Relaxed crystal structures

LiDyO2 (Pnma), relaxed in HSE06:
{"group": "Pnma", "cell": {"a": 11.142, "b": 3.369, "c": 5.258}, "sites": [["Li", "4c", 0.0661, 0.25, 0.0957], ["Dy", "4c", 0.3596, 0.25, 0.0439], ["O", "4c", 0.0272, 0.25, 0.7416], ["O", "4c", 0.2045, 0.25, 0.304]]}

LiF (Fm-3m), relaxed in HSE06:
{"group": "Fm-3m", "cell": {"a": 4.011}, "sites": [["Li", "4a", 0, 0, 0], ["F", "4b", 0.5, 0.5, 0.5]]}

Li2BeSiO4 (Pc), relaxed in HSE06:
{"group": "Pn", "cell": {"a": 6.071, "b": 4.935, "c": 4.693, "beta": 90}, "sites": [["Li", "2a", 0.75, 0.3359, 0.99], ["Li", "2a", 0.4978, 0.8249, 0.9902], ["Be", "2a", 0.2489, 0.3203, 0.0004], ["Si", "2a", 0.0001, 0.8204, 0.0005], ["O", "2a", 0.2158, 0.6416, 0.9099], ["O", "2a", 0.0308, 0.1381, 0.9103], ["O", "2a", 0.7806, 0.6999, 0.8469], ["O", "2a", 0.9694, 0.8003, 0.3458]]}

LiF (P63mc), relaxed in HSE06:
{"group": "P6_3mc", "cell": {"a": 3.089, "c": 4.834}, "sites": [["Li", "2b", "1/3", "2/3", 0], ["F", "2b", "1/3", "2/3", 0.3878]]}

NaLi7F8 (Fm-3m), relaxed in HSE06:
{"group": "Fm-3m", "cell": {"a": 8.22}, "sites": [["Na", "4a", 0, 0, 0], ["Li", "4b", 0.5, 0.5, 0.5], ["Li", "24d", 0, 0.25, 0.25], ["F", "8c", 0.25, 0.25, 0.25], ["F", "24e", 0.26, 0, 0]]}
